Relaxed structures: Fm-3m Na2Te(111) on P42/mnm GeO2(101)

2 cells of Na2Te(111) on 2 of GeO2(101), with [10-1] along [10-1]; the film is strained by +2.9% and −0.5% in the plane and −0.6% along its normal. The learned potential PET-MAD placed the film on the substrate, for up to three pairs of terminations. DFT then relaxed up to 6 Å on each side of the interface, with the rest of the substrate held and the rest of the film rigid, and the same atoms of each slab alone.

The interface (32 Ge, 20 Na, 64 O and 10 Te atoms), relaxed in r2SCAN+rVV10:
126
Lattice="0 5.2558 0 -8.7991 0 0 0 0 53.76" pbc="T T F"
O -8.069 1.678 7.364
O -3.669 1.678 7.364
O -7.333 4.305 7.365
O -2.934 4.305 7.365
Ge -8.42 0.202 8.237
Ge -4.02 0.202 8.237
Ge -6.985 2.829 8.236
Ge -2.585 2.829 8.236
O -5.823 1.628 8.92
O -1.423 1.628 8.92
O -5.18 4.257 8.925
O -0.781 4.257 8.925
O -7.878 0.387 9.961
O -3.478 0.387 9.961
O -7.521 3.014 9.961
O -3.121 3.014 9.961
Ge -6.556 1.548 10.649
Ge -2.156 1.548 10.649
Ge -4.444 4.176 10.65
Ge -0.044 4.176 10.65
O -5.72 0.058 11.399
O -1.32 0.058 11.399
O -5.28 2.686 11.4
O -0.88 2.686 11.4
O -7.451 1.473 12.319
O -3.052 1.473 12.319
O -7.947 4.1 12.319
O -3.547 4.1 12.319
Ge -4.4 2.609 13.06
Ge 0 2.609 13.06
Ge -6.599 5.237 13.06
Ge -2.2 5.237 13.06
O -5.255 1.106 13.795
O -0.856 1.106 13.795
O -5.744 3.734 13.795
O -1.344 3.734 13.795
O -7.943 2.539 14.731
O -3.544 2.539 14.731
O -7.455 5.167 14.731
O -3.055 5.167 14.731
Ge -4.4 1.036 15.467
Ge 0 1.036 15.467
Ge -6.599 3.664 15.467
Ge -2.2 3.664 15.467
O -5.744 2.161 16.202
O -1.344 2.161 16.202
O -5.255 4.789 16.202
O -0.856 4.789 16.202
O -7.943 0.966 17.138
O -3.544 0.966 17.138
O -7.455 3.594 17.138
O -3.055 3.594 17.138
Ge -6.599 2.091 17.873
Ge -2.2 2.091 17.873
Ge -4.4 4.719 17.873
Ge 0 4.719 17.873
O -5.744 0.588 18.609
O -1.344 0.588 18.609
O -5.255 3.216 18.609
O -0.856 3.216 18.609
O -7.455 2.021 19.545
O -3.055 2.021 19.545
O -7.943 4.649 19.545
O -3.544 4.649 19.545
Ge -6.599 0.518 20.28
Ge -2.2 0.518 20.28
Ge -4.4 3.146 20.28
Ge 0 3.146 20.28
O -5.224 1.637 21.005
O -0.863 1.658 21.023
O -5.758 4.268 20.998
O -1.362 4.264 21.019
O -7.473 0.459 21.934
O -3.045 0.431 21.965
O -7.959 3.086 21.954
O -3.523 3.077 21.957
Ge -6.638 4.218 22.649
Ge -4.327 1.565 22.684
Ge -0.007 1.594 22.696
Ge -2.221 4.18 22.731
O -5.699 2.713 23.307
O -5.28 0.076 23.351
O -0.842 0.051 23.364
O -1.347 2.698 23.463
O -7.9 1.489 24.362
O -3.559 1.46 24.424
O -7.448 4.09 24.352
O -3.066 4.115 24.469
Ge -6.403 2.563 24.941
Ge -4.614 5.207 25.03
Ge -0.099 5.185 25.018
Ge -2.024 2.594 25.238
O -5.309 3.757 25.844
O -1.223 1.087 25.856
O -5.77 1.159 25.856
O -0.745 3.773 25.903
Na -1.469 5.101 27.688
Na -5.91 2.509 27.79
Te -2.97 2.528 28.22
Te -7.421 5.134 28.657
Na -4.46 5.14 29.421
Na -0.041 2.506 29.471
Na -2.97 2.524 31.58
Na -7.406 5.148 31.649
Te -0.031 2.522 32.623
Te -4.43 5.15 32.623
Na -5.883 2.522 33.648
Na -1.483 5.15 33.648
Na -0.046 2.52 35.743
Na -4.446 5.147 35.743
Te -5.897 2.522 36.768
Te -1.497 5.15 36.768
Na -2.95 2.522 37.793
Na -7.349 5.15 37.793
Na -5.912 2.52 39.888
Na -1.513 5.147 39.888
Te -2.964 2.522 40.913
Te -7.363 5.15 40.913
Na -0.017 2.519 41.942
Na -4.416 5.147 41.942
Na -2.966 2.525 44.015
Na -7.365 5.153 44.015
Te -0.023 2.523 45.098
Te -4.423 5.151 45.098
Na -5.874 2.523 45.931
Na -1.475 5.151 45.931

The strained slab of Fm-3m Na2Te(111) alone (20 Na and 10 Te atoms), relaxed in r2SCAN+rVV10:
30
Lattice="0 5.2558 0 -8.7991 0 0 0 0 32" pbc="T T F"
Na -1.422 5.153 6.849
Na -5.817 2.535 6.86
Te -2.867 2.528 7.671
Te -7.266 5.157 7.673
Na -8.723 2.526 8.741
Na -4.315 5.163 8.739
Na -2.881 2.524 10.817
Na -7.282 5.153 10.812
Te -8.726 2.526 11.844
Te -4.326 5.154 11.844
Na -5.779 2.526 12.869
Na -1.379 5.154 12.869
Na -8.742 2.523 14.963
Na -4.342 5.151 14.963
Te -5.793 2.526 15.989
Te -1.393 5.154 15.989
Na -2.846 2.526 17.014
Na -7.245 5.154 17.014
Na -5.808 2.523 19.108
Na -1.409 5.151 19.108
Te -2.86 2.526 20.134
Te -7.259 5.154 20.134
Na -8.712 2.522 21.163
Na -4.312 5.15 21.163
Na -2.862 2.528 23.235
Na -7.261 5.156 23.235
Te -8.718 2.527 24.319
Te -4.319 5.155 24.319
Na -5.77 2.527 25.151
Na -1.371 5.154 25.151
